Relaxed structures: P-4m2 HgCdTe2(100) [zincblende (110)] on I-42d CuInSe2(110)

3 cells of HgCdTe2(100) on 2 of CuInSe2(110), with [011] along [1-10]; the film is strained by +2.8% and +2.0% in the plane and −2.1% along its normal. The learned potential PET-MAD placed the film on the substrate, for up to three pairs of terminations. DFT then relaxed up to 6 Å on each side of the interface, with the rest of the substrate held and the rest of the film rigid, and the same atoms of each slab alone.

The strained slab of P-4m2 HgCdTe2(100) [zincblende (110)] alone (15 Cd, 15 Hg and 30 Te atoms), relaxed in r2SCAN+rVV10:
60
Lattice="4.7131 6.689 0 -9.4933 6.689 0 0 0 34.56" pbc="T T F"
Te -1.512 4.386 6.954
Te -6.272 11.077 6.952
Te -1.537 11.073 6.953
Cd -3.881 5.671 7.732
Cd 0.854 5.675 7.731
Cd -3.902 12.361 7.732
Hg -1.504 2.84 9.297
Hg -6.264 9.531 9.294
Hg -1.528 9.528 9.297
Te -8.632 7.884 9.429
Te -3.897 7.884 9.429
Te 0.841 7.886 9.43
Te -6.255 4.498 11.652
Te -1.52 4.498 11.652
Cd -8.624 6.109 11.652
Cd -3.888 6.109 11.652
Cd 0.847 6.109 11.652
Te -6.278 11.187 11.652
Hg -1.471 2.762 13.911
Te -8.603 7.829 13.908
Te -3.867 7.829 13.908
Te 0.868 7.829 13.908
Hg -6.229 9.451 13.911
Hg -1.494 9.451 13.911
Te -6.255 4.498 16.167
Te -1.52 4.498 16.167
Cd -8.624 6.109 16.166
Cd -3.888 6.109 16.166
Cd 0.847 6.109 16.166
Te -6.278 11.187 16.167
Hg -1.471 2.762 18.425
Te -8.603 7.829 18.422
Te -3.867 7.829 18.422
Te 0.868 7.829 18.422
Hg -6.229 9.451 18.425
Hg -1.494 9.451 18.425
Te -6.255 4.498 20.681
Te -1.52 4.498 20.681
Cd -8.624 6.109 20.68
Cd -3.888 6.109 20.68
Cd 0.847 6.109 20.68
Te -6.278 11.187 20.681
Hg -1.471 2.762 22.939
Te -8.603 7.829 22.936
Te -3.867 7.829 22.936
Te 0.868 7.829 22.936
Hg -6.229 9.451 22.939
Hg -1.494 9.451 22.939
Te -6.229 4.552 25.182
Te -1.494 4.552 25.182
Te -6.251 11.241 25.182
Cd -8.599 6.16 25.253
Cd -3.863 6.16 25.253
Cd 0.872 6.16 25.253
Hg -1.471 2.312 26.856
Hg -6.229 9.001 26.856
Hg -1.493 9.001 26.856
Te -8.604 7.721 27.608
Te -3.869 7.721 27.608
Te 0.866 7.721 27.608

The interface (15 Cd, 22 Cu, 15 Hg, 22 In, 44 Se and 30 Te atoms), relaxed in r2SCAN+rVV10:
148
Lattice="4.7131 6.689 0 -9.4933 6.689 0 0 0 57.6" pbc="T T F"
Se -6.941 7.616 6.925
Se 0.162 7.616 6.925
Se -2.388 4.078 7.092
Se -4.778 10.767 7.092
In -9.012 6.515 7.796
In -1.908 6.515 7.796
Cu -6.826 9.763 7.813
Cu 0.277 9.763 7.813
Cu -6.184 6.815 9.034
Cu 0.919 6.815 9.034
Se -5.91 4.343 9.137
Se 1.193 4.343 9.137
In -1.187 3.265 9.239
In -3.577 9.954 9.239
Se -3.761 7.378 9.369
Se 3.342 7.378 9.369
Se -7.209 7.451 11.138
Se -0.106 7.451 11.138
Cu -2.399 6.683 11.245
Cu 4.705 6.683 11.245
In -4.744 3.377 11.261
In 2.359 3.377 11.261
Se -2.302 4.273 11.395
Se -4.692 10.962 11.395
Se -1.115 0.937 13.186
Se -3.506 7.626 13.186
Cu -1.195 3.345 13.309
In -5.942 6.689 13.309
In 1.161 6.689 13.309
Cu -3.585 10.034 13.309
Se 1.099 4.08 13.433
Se -1.291 10.769 13.433
Se -2.453 4.08 15.231
Se -4.843 10.769 15.231
In 0 0 15.355
Cu -4.747 3.344 15.355
Cu 2.357 3.344 15.355
In -2.39 6.689 15.355
Se -7.057 7.626 15.478
Se 0.046 7.626 15.478
Se -5.862 4.282 17.277
Se 1.241 4.282 17.277
In -1.195 3.345 17.401
Cu -5.942 6.689 17.401
Cu 1.161 6.689 17.401
In -3.585 10.034 17.401
Se -3.648 7.424 17.524
Se 3.455 7.424 17.524
Se -7.199 7.424 19.323
Se -0.096 7.424 19.323
Cu 0 0 19.446
In -4.747 3.344 19.446
In 2.357 3.344 19.446
Cu -2.39 6.689 19.446
Se -2.31 4.282 19.57
Se -4.701 10.971 19.57
Se -1.115 0.937 21.368
Se -3.506 7.626 21.368
Cu -1.195 3.345 21.492
In -5.942 6.689 21.492
In 1.161 6.689 21.492
Cu -3.585 10.034 21.492
Se 1.099 4.08 21.615
Se -1.291 10.769 21.615
Se -4.858 10.791 23.422
Se -2.402 4.044 23.476
In -2.377 6.665 23.523
Se -7.164 7.738 23.547
Cu 0.023 9.979 23.482
Cu 2.32 3.47 23.619
In 4.653 6.705 23.566
Se 0.066 7.588 23.651
Se -5.859 4.283 25.34
Cu -6.088 6.623 25.312
Se 1.269 4.313 25.621
Cu 1.168 6.728 25.646
Se -3.839 7.434 25.565
In -3.563 10.039 25.57
In -1.174 3.375 25.711
Se 3.461 7.425 25.808
Cu -2.294 6.458 27.013
Se -0.31 7.636 27.249
Cu -4.404 13.071 27.214
Se -6.939 7.203 27.459
In -4.754 3.463 27.578
In -7.019 9.781 27.62
Se -4.628 10.798 27.84
Se -2.282 4.309 27.905
Hg -8.273 6.58 29.873
Te -6.027 4.5 30.007
Te 0.639 6.938 30.227
Te 1.578 2.764 30.331
Hg -0.555 4.611 30.872
Hg -1.511 8.532 30.862
Cd -4.506 5.195 32.3
Te -5.003 12.465 32.265
Te -3.745 7.948 32.43
Cd -5.975 9.79 32.374
Cd 2.105 7.255 32.544
Te -2.269 3.455 32.62
Hg -0.422 4.124 34.687
Te -6 4.675 34.683
Hg -8.322 6.354 34.687
Te 0.306 6.904 34.683
Hg -2.015 8.583 34.687
Te -7.594 9.134 34.683
Te -2.074 3.585 36.943
Cd -4.388 5.274 36.942
Cd 1.919 7.503 36.942
Te -3.667 8.044 36.943
Cd -5.981 9.733 36.942
Te -5.26 12.504 36.943
Hg -0.422 4.124 39.201
Te -6 4.675 39.198
Hg -8.322 6.354 39.201
Te 0.306 6.904 39.198
Hg -2.015 8.583 39.201
Te -7.594 9.134 39.198
Te -2.074 3.585 41.457
Cd -4.388 5.274 41.456
Cd 1.919 7.503 41.456
Te -3.667 8.044 41.457
Cd -5.981 9.733 41.456
Te -5.26 12.504 41.457
Hg -0.422 4.124 43.715
Te -6 4.675 43.712
Hg -8.322 6.354 43.715
Te 0.306 6.904 43.712
Hg -2.015 8.583 43.715
Te -7.594 9.134 43.712
Te -2.074 3.585 45.971
Cd -4.388 5.274 45.97
Cd 1.919 7.503 45.97
Te -3.667 8.044 45.971
Cd -5.981 9.733 45.97
Te -5.26 12.504 45.971
Te -6.06 4.682 48.194
Te 0.247 6.911 48.194
Te -7.653 9.141 48.194
Hg -0.509 4.124 48.332
Hg -8.409 6.354 48.332
Hg -2.102 8.584 48.332
Cd -3.972 5.418 49.892
Cd 2.335 7.647 49.892
Cd -5.565 9.877 49.892
Te -1.96 3.625 50.679
Te -3.554 8.084 50.679
Te -5.147 12.543 50.679

The strained slab of P-4m2 HgCdTe2(100) [zincblende (110)] alone (15 Cd, 15 Hg and 30 Te atoms), relaxed in r2SCAN+rVV10:
60
Lattice="4.7131 6.689 0 -9.4933 6.689 0 0 0 34.56" pbc="T T F"
Te -5.961 4.71 6.959
Te 0.346 6.939 6.959
Te -7.554 9.169 6.958
Hg -0.026 4.291 7.736
Hg -7.926 6.521 7.735
Hg -1.619 8.751 7.735
Cd -4.474 5.239 9.294
Cd 1.833 7.469 9.294
Cd -6.067 9.699 9.294
Te -2.16 3.549 9.391
Te -3.753 8.008 9.39
Te -5.346 12.467 9.39
Hg -0.47 4.131 11.621
Te -6.049 4.682 11.618
Hg -8.37 6.361 11.621
Te 0.258 6.912 11.618
Hg -2.064 8.591 11.621
Te -7.642 9.141 11.618
Te -2.122 3.592 13.877
Cd -4.436 5.281 13.877
Cd 1.871 7.51 13.877
Te -3.716 8.052 13.877
Cd -6.029 9.74 13.877
Te -5.309 12.511 13.877
Hg -0.47 4.131 16.136
Te -6.049 4.682 16.132
Hg -8.37 6.361 16.136
Te 0.258 6.912 16.132
Hg -2.064 8.591 16.136
Te -7.642 9.141 16.132
Te -2.122 3.592 18.391
Cd -4.436 5.281 18.391
Cd 1.871 7.51 18.391
Te -3.716 8.052 18.391
Cd -6.029 9.74 18.391
Te -5.309 12.511 18.391
Hg -0.47 4.131 20.65
Te -6.049 4.682 20.647
Hg -8.37 6.361 20.65
Te 0.258 6.912 20.647
Hg -2.064 8.591 20.65
Te -7.642 9.141 20.647
Te -2.122 3.592 22.906
Cd -4.436 5.281 22.905
Cd 1.871 7.51 22.905
Te -3.716 8.052 22.906
Cd -6.029 9.74 22.905
Te -5.309 12.511 22.906
Te -6.108 4.689 25.129
Te 0.198 6.919 25.129
Te -7.702 9.149 25.129
Hg -0.557 4.131 25.267
Hg -8.457 6.361 25.267
Hg -2.151 8.591 25.267
Cd -4.02 5.425 26.827
Cd 2.286 7.655 26.827
Cd -5.614 9.884 26.827
Te -2.009 3.632 27.614
Te -3.602 8.091 27.614
Te -5.196 12.551 27.614
